Relaxed structures from a DFT study of Sn on In's site in In2O3 (Ia-3)

They can include metastable forms and reference structures, such as a clean host or a free molecule. Learned potentials proposed many of the starting structures, and made any amorphous part.

A periodic cell (In63O96Sn, charge +1), relaxed in HSE06:
160
Lattice="-10.1395 0 10.1395 -10.1395 0 -10.1395 0 -10.1395 -10.1395" pbc="T T T"
O -8.945 -9.031 -16.78
O -11.712 -8.95 -16.324
In -10.138 -7.624 -15.563
In -7.597 -9.797 -15.215
O -13.564 -8.905 -14.037
O -9.025 -8.567 -14.02
O -11.312 -6.714 -13.975
O -6.267 -9.021 -13.643
In -4.726 -10.138 -12.676
Sn -12.675 -7.604 -12.674
In -7.606 -7.602 -12.679
In -10.483 -5.06 -12.679
O -11.374 -8.967 -11.785
O -8.979 -6.186 -11.703
O -14.037 -8.494 -11.374
O -8.603 -8.947 -11.262
O -3.957 -8.571 -11.333
O -6.202 -6.635 -11.331
O -11.784 -6.304 -11.312
O -11.262 -3.533 -11.332
In -10.13 -7.6 -10.483
In -12.67 -9.796 -10.13
In -2.537 -9.796 -10.141
In -7.605 -5.409 -10.134
In -12.693 -4.716 -10.138
In -15.211 -7.585 -9.786
In -5.073 -7.605 -9.796
In -10.141 -2.54 -9.796
O -16.769 -8.94 -9.032
O -6.644 -8.943 -9.029
O -11.257 -8.576 -8.979
O -13.637 -6.258 -9.025
O -3.505 -6.261 -9.007
O -8.576 -3.876 -9.023
O -11.707 -1.199 -9.028
O -1.118 -8.573 -8.943
O -9.029 -6.632 -8.946
O -14.101 -3.499 -8.945
O -14.017 -9.017 -8.603
O -3.879 -9.021 -8.572
O -16.404 -6.178 -8.569
O -6.264 -6.186 -8.571
O -11.339 -3.962 -8.58
O -8.946 -1.118 -8.577
In -15.552 -10.138 -7.61
In -17.744 -7.604 -7.605
In -12.672 -7.6 -7.606
In -7.605 -7.604 -7.605
In -2.537 -7.609 -7.603
In -14.866 -5.064 -7.597
In -9.795 -5.067 -7.6
In -4.73 -5.064 -7.605
In -12.674 -2.535 -7.605
In -7.605 -2.534 -7.604
In -10.482 -0.006 -7.612
O -8.946 -9.023 -6.639
O -11.33 -6.188 -6.638
O -1.192 -6.192 -6.606
O -16.403 -3.951 -6.633
O -6.263 -3.953 -6.634
O -14.01 -1.108 -6.629
O -16.321 -8.572 -6.269
O -6.181 -8.577 -6.263
O -14.091 -6.635 -6.267
O -9.021 -3.507 -6.264
O -11.248 -1.57 -6.265
O -11.705 -8.948 -6.203
O -3.953 -6.633 -6.23
O -18.719 -6.269 -6.177
O -8.565 -6.266 -6.18
O -13.642 -3.871 -6.181
O -3.507 -3.877 -6.181
O -6.633 -1.194 -6.188
In -10.136 -7.604 -5.413
In -15.208 -2.529 -5.413
In -5.073 -2.53 -5.414
In -7.605 -9.8 -5.075
In -12.673 -5.413 -5.068
In -2.539 -5.413 -5.08
In -17.739 -4.725 -5.073
In -7.599 -4.726 -5.069
In -12.655 -0.353 -5.072
In -15.208 -7.603 -4.726
In -5.08 -7.609 -4.726
In -10.134 -2.542 -4.727
O -13.641 -8.946 -3.957
O -16.777 -6.26 -3.951
O -11.706 -3.873 -3.952
O -1.564 -3.909 -3.953
O -8.569 -1.195 -3.961
O -9.007 -8.574 -3.878
O -11.253 -6.638 -3.877
O -6.606 -6.262 -3.948
O -16.32 -3.496 -3.874
O -6.178 -3.51 -3.871
O -3.952 -1.568 -3.879
O -14.087 -1.536 -3.878
O -6.23 -9.022 -3.506
O -14.016 -6.183 -3.501
O -19.086 -3.958 -3.507
O -8.941 -3.958 -3.502
O -11.329 -1.114 -3.497
O -3.836 -6.242 -3.425
In -9.786 -0.002 -2.554
In -12.674 -7.604 -2.535
In -7.603 -7.607 -2.531
In -15.553 -5.066 -2.535
In -10.483 -5.071 -2.533
In -5.423 -5.068 -2.516
In -17.744 -2.535 -2.535
In -12.67 -2.533 -2.532
In -7.605 -2.535 -2.535
In -2.539 -2.536 -2.537
In -14.866 -0.01 -2.53
O -11.333 -9.026 -1.568
O -8.943 -6.188 -1.566
O -3.881 -3.955 -1.572
O -14.018 -3.937 -1.565
O -16.402 -1.111 -1.563
O -6.269 -1.111 -1.568
O -6.184 -6.642 -1.189
O -11.258 -3.502 -1.191
O -19.168 -1.574 -1.196
O -9.032 -1.559 -1.199
O -8.572 -8.948 -1.118
O -11.708 -6.263 -1.113
O -16.778 -3.876 -1.116
O -6.64 -3.875 -1.109
O -13.646 -1.16 -1.117
O -3.504 -1.197 -1.118
In -10.141 -7.606 -0.344
In -15.214 -2.535 -0.339
In -5.075 -2.527 -0.343
In -7.612 -5.412 0.006
In -12.674 -4.726 0.003
In -17.749 -0.344 0.003
In -7.61 -0.343 -0.001
In -10.137 -2.54 0.344
O -8.577 -3.875 1.119
O -11.702 -1.193 1.111
O -9.028 -6.637 1.199
O -14.093 -3.5 1.194
O -16.326 -1.564 1.193
O -6.188 -1.563 1.194
O -11.336 -3.959 1.574
O -8.946 -1.117 1.564
In -9.796 -5.071 2.54
In -12.674 -2.535 2.535
In -7.604 -2.535 2.534
In -10.479 -0.005 2.535
In -5.414 -0.003 2.53
O -14.013 -1.111 3.496
O -9.023 -3.506 3.876
O -11.256 -1.569 3.876
O -6.634 -1.193 3.953
In -12.675 -0.343 5.066
In -10.134 -2.535 5.409
O -8.571 -1.193 6.186
O -11.331 -1.133 6.635
In -9.796 -0.003 7.605

A periodic cell (In63O96Sn, charge +1), relaxed in DD-r2SCAN (23.2% exact exchange):
160
Lattice="-10.079 0 10.079 -10.079 0 -10.079 0 -10.079 -10.079" pbc="T T T"
O -8.89 -8.979 -16.678
O -11.644 -8.894 -16.222
In -10.078 -7.576 -15.468
In -7.553 -9.738 -15.123
O -13.484 -8.849 -13.954
O -8.976 -8.515 -13.933
O -11.244 -6.675 -13.889
O -6.232 -8.97 -13.561
In -4.699 -10.078 -12.6
Sn -12.6 -7.559 -12.598
In -7.562 -7.557 -12.601
In -10.42 -5.03 -12.604
O -11.309 -8.915 -11.714
O -8.924 -6.147 -11.632
O -3.937 -8.52 -11.267
O -13.956 -8.443 -11.308
O -6.163 -6.595 -11.265
O -11.191 -3.512 -11.265
O -8.552 -8.892 -11.19
O -11.715 -6.269 -11.242
In -10.071 -7.553 -10.418
In -12.594 -9.739 -10.07
In -2.522 -9.738 -10.08
In -7.56 -5.376 -10.073
In -12.617 -4.689 -10.077
In -5.044 -7.559 -9.738
In -15.121 -7.542 -9.728
In -10.081 -2.525 -9.738
O -16.67 -8.885 -8.981
O -6.605 -8.887 -8.977
O -13.556 -6.224 -8.974
O -3.485 -6.226 -8.955
O -8.525 -3.851 -8.971
O -11.639 -1.194 -8.976
O -11.188 -8.525 -8.922
O -1.109 -8.522 -8.886
O -8.979 -6.593 -8.89
O -14.02 -3.479 -8.889
O -13.932 -8.967 -8.551
O -3.854 -8.969 -8.519
O -16.309 -6.139 -8.518
O -6.229 -6.146 -8.518
O -11.274 -3.941 -8.528
O -8.891 -1.109 -8.524
In -15.46 -10.077 -7.564
In -17.639 -7.559 -7.559
In -12.598 -7.556 -7.56
In -7.56 -7.559 -7.559
In -2.523 -7.562 -7.557
In -14.779 -5.034 -7.552
In -9.738 -5.036 -7.553
In -4.704 -5.034 -7.558
In -12.6 -2.52 -7.559
In -7.561 -2.519 -7.558
In -10.421 -0.005 -7.565
O -8.891 -8.972 -6.599
O -1.188 -6.151 -6.566
O -11.266 -6.149 -6.598
O -16.308 -3.931 -6.593
O -6.229 -3.932 -6.594
O -13.925 -1.098 -6.59
O -11.636 -8.893 -6.162
O -16.221 -8.52 -6.233
O -6.141 -8.525 -6.228
O -14.011 -6.596 -6.231
O -3.932 -6.593 -6.195
O -8.971 -3.485 -6.227
O -11.18 -1.56 -6.228
O -18.608 -6.233 -6.137
O -8.515 -6.231 -6.14
O -3.487 -3.851 -6.14
O -13.561 -3.845 -6.141
O -6.595 -1.188 -6.148
In -10.077 -7.559 -5.38
In -15.118 -2.514 -5.379
In -5.043 -2.514 -5.38
In -7.56 -9.742 -5.044
In -12.598 -5.38 -5.038
In -2.526 -5.379 -5.048
In -17.633 -4.698 -5.042
In -7.555 -4.699 -5.038
In -12.582 -0.35 -5.041
In -15.118 -7.557 -4.698
In -5.049 -7.565 -4.699
In -10.075 -2.526 -4.698
O -13.56 -8.89 -3.935
O -8.957 -8.523 -3.853
O -11.183 -6.598 -3.85
O -16.678 -6.226 -3.929
O -6.568 -6.226 -3.927
O -1.555 -3.883 -3.931
O -11.637 -3.847 -3.931
O -3.931 -1.559 -3.853
O -14.008 -1.527 -3.852
O -8.519 -1.189 -3.939
O -16.22 -3.475 -3.848
O -6.138 -3.489 -3.845
O -6.197 -8.971 -3.485
O -13.931 -6.143 -3.48
O -18.97 -3.938 -3.485
O -8.886 -3.937 -3.48
O -11.265 -1.104 -3.475
O -3.811 -6.203 -3.403
In -12.6 -7.559 -2.519
In -7.559 -7.561 -2.516
In -15.46 -5.036 -2.519
In -10.421 -5.041 -2.517
In -5.39 -5.038 -2.502
In -17.639 -2.52 -2.519
In -12.597 -2.518 -2.517
In -7.56 -2.52 -2.519
In -2.523 -2.521 -2.521
In -14.779 -0.009 -2.514
In -9.73 -0.002 -2.537
O -11.268 -8.975 -1.559
O -8.888 -6.148 -1.556
O -13.933 -3.916 -1.555
O -3.855 -3.935 -1.563
O -16.308 -1.101 -1.553
O -6.234 -1.102 -1.558
O -6.145 -6.603 -1.185
O -11.189 -3.48 -1.186
O -19.058 -1.564 -1.191
O -8.982 -1.551 -1.193
O -8.521 -8.893 -1.109
O -11.639 -6.228 -1.103
O -16.679 -3.85 -1.106
O -6.601 -3.85 -1.099
O -13.565 -1.156 -1.107
O -3.483 -1.192 -1.108
In -10.081 -7.561 -0.34
In -15.124 -2.519 -0.336
In -5.045 -2.513 -0.34
In -7.567 -5.38 0.006
In -12.6 -4.699 0.004
In -17.645 -0.341 0.004
In -7.565 -0.34 -0.001
In -10.077 -2.525 0.342
O -8.526 -3.851 1.109
O -11.633 -1.188 1.102
O -8.978 -6.598 1.195
O -14.013 -3.479 1.19
O -16.227 -1.555 1.189
O -6.149 -1.554 1.189
O -11.271 -3.938 1.565
O -8.891 -1.107 1.556
In -9.739 -5.041 2.526
In -12.6 -2.52 2.52
In -7.559 -2.52 2.519
In -10.416 -0.005 2.52
In -5.382 -0.003 2.515
O -13.928 -1.101 3.476
O -8.972 -3.485 3.852
O -11.186 -1.56 3.851
O -6.595 -1.188 3.932
In -12.599 -0.34 5.037
In -10.075 -2.52 5.377
O -8.52 -1.189 6.147
O -11.266 -1.123 6.596
In -9.739 -0.003 7.56

A periodic cell (In63O96Sn, charge +1), relaxed in r2SCAN:
160
Lattice="-10.1569 0 10.1569 -10.1569 0 -10.1569 0 -10.1569 -10.1569" pbc="T T T"
O -8.96 -9.047 -16.809
O -11.734 -8.964 -16.35
In -10.156 -7.635 -15.589
In -7.611 -9.813 -15.24
O -13.59 -8.921 -14.063
O -9.043 -8.58 -14.042
O -11.33 -6.725 -13.999
O -6.279 -9.038 -13.664
In -4.735 -10.155 -12.697
Sn -12.697 -7.617 -12.696
In -7.62 -7.615 -12.699
In -10.501 -5.069 -12.701
O -11.393 -8.985 -11.803
O -8.993 -6.196 -11.723
O -3.966 -8.584 -11.353
O -14.064 -8.51 -11.392
O -6.212 -6.647 -11.351
O -11.279 -3.537 -11.351
O -8.617 -8.962 -11.278
O -11.805 -6.314 -11.329
In -10.148 -7.612 -10.499
In -2.542 -9.812 -10.158
In -7.618 -5.418 -10.151
In -12.715 -4.724 -10.154
In -12.692 -9.814 -10.147
In -15.238 -7.6 -9.802
In -5.083 -7.617 -9.812
In -10.159 -2.544 -9.812
O -16.801 -8.955 -9.048
O -6.657 -8.957 -9.045
O -11.275 -8.59 -8.992
O -1.119 -8.586 -8.957
O -9.046 -6.645 -8.959
O -13.66 -6.271 -9.041
O -3.51 -6.272 -9.023
O -8.59 -3.882 -9.038
O -14.127 -3.504 -8.959
O -11.73 -1.201 -9.044
O -14.041 -9.035 -8.616
O -3.885 -9.037 -8.584
O -16.434 -6.188 -8.582
O -6.276 -6.195 -8.583
O -11.36 -3.97 -8.592
O -8.961 -1.119 -8.589
In -15.58 -10.155 -7.622
In -17.775 -7.618 -7.617
In -12.695 -7.614 -7.619
In -7.619 -7.618 -7.617
In -2.542 -7.621 -7.616
In -14.892 -5.073 -7.61
In -9.813 -5.075 -7.611
In -4.74 -5.073 -7.617
In -12.697 -2.539 -7.617
In -7.619 -2.538 -7.616
In -10.502 -0.005 -7.624
O -8.961 -9.04 -6.651
O -11.352 -6.198 -6.65
O -1.196 -6.2 -6.619
O -16.433 -3.959 -6.645
O -6.276 -3.96 -6.646
O -14.034 -1.108 -6.642
O -16.348 -8.585 -6.28
O -6.191 -8.59 -6.275
O -14.118 -6.649 -6.278
O -9.039 -3.511 -6.274
O -11.267 -1.574 -6.276
O -11.727 -8.963 -6.211
O -3.962 -6.645 -6.243
O -18.75 -6.28 -6.186
O -8.58 -6.278 -6.189
O -13.664 -3.877 -6.19
O -3.513 -3.882 -6.19
O -6.647 -1.196 -6.197
In -10.154 -7.618 -5.422
In -15.235 -2.534 -5.422
In -5.082 -2.533 -5.423
In -7.619 -9.817 -5.083
In -12.695 -5.423 -5.077
In -2.546 -5.421 -5.087
In -17.77 -4.733 -5.081
In -7.613 -4.734 -5.077
In -12.679 -0.354 -5.08
In -15.235 -7.616 -4.734
In -5.089 -7.623 -4.735
In -10.153 -2.546 -4.734
O -13.664 -8.96 -3.964
O -16.809 -6.272 -3.959
O -6.62 -6.273 -3.956
O -11.729 -3.878 -3.96
O -1.568 -3.913 -3.96
O -8.584 -1.197 -3.968
O -9.025 -8.588 -3.883
O -11.272 -6.651 -3.882
O -16.347 -3.501 -3.879
O -6.187 -3.514 -3.876
O -3.96 -1.572 -3.884
O -14.115 -1.541 -3.883
O -6.244 -9.039 -3.511
O -14.04 -6.192 -3.505
O -19.118 -3.966 -3.511
O -8.956 -3.966 -3.506
O -11.35 -1.115 -3.501
O -3.844 -6.25 -3.431
In -9.804 -0.002 -2.556
In -12.697 -7.617 -2.539
In -7.617 -7.62 -2.536
In -15.58 -5.075 -2.539
In -10.502 -5.08 -2.537
In -5.433 -5.076 -2.521
In -17.775 -2.539 -2.539
In -12.694 -2.537 -2.537
In -7.619 -2.539 -2.539
In -2.543 -2.541 -2.541
In -14.893 -0.009 -2.533
O -11.354 -9.043 -1.572
O -8.958 -6.197 -1.57
O -3.887 -3.963 -1.576
O -14.042 -3.945 -1.569
O -16.433 -1.112 -1.566
O -6.281 -1.112 -1.571
O -6.194 -6.655 -1.192
O -11.277 -3.506 -1.194
O -19.203 -1.578 -1.199
O -9.05 -1.564 -1.201
O -8.585 -8.963 -1.119
O -11.73 -6.275 -1.113
O -16.809 -3.881 -1.116
O -6.653 -3.881 -1.109
O -13.669 -1.165 -1.117
O -3.509 -1.2 -1.118
In -10.159 -7.619 -0.344
In -15.241 -2.539 -0.339
In -5.084 -2.532 -0.343
In -7.626 -5.422 0.006
In -12.697 -4.734 0.004
In -17.781 -0.345 0.004
In -7.624 -0.344 -0.001
In -10.155 -2.545 0.345
O -8.59 -3.882 1.12
O -11.725 -1.197 1.112
O -9.046 -6.65 1.202
O -14.12 -3.505 1.198
O -16.354 -1.568 1.197
O -6.198 -1.567 1.197
O -11.357 -3.967 1.578
O -8.961 -1.118 1.569
In -9.814 -5.08 2.545
In -12.697 -2.539 2.54
In -7.618 -2.54 2.539
In -10.497 -0.005 2.54
In -5.424 -0.003 2.534
O -14.037 -1.111 3.502
O -9.04 -3.51 3.883
O -11.274 -1.573 3.882
O -6.647 -1.196 3.961
In -12.697 -0.344 5.076
In -10.153 -2.539 5.419
O -8.585 -1.197 6.196
O -11.352 -1.133 6.648
In -9.814 -0.003 7.618
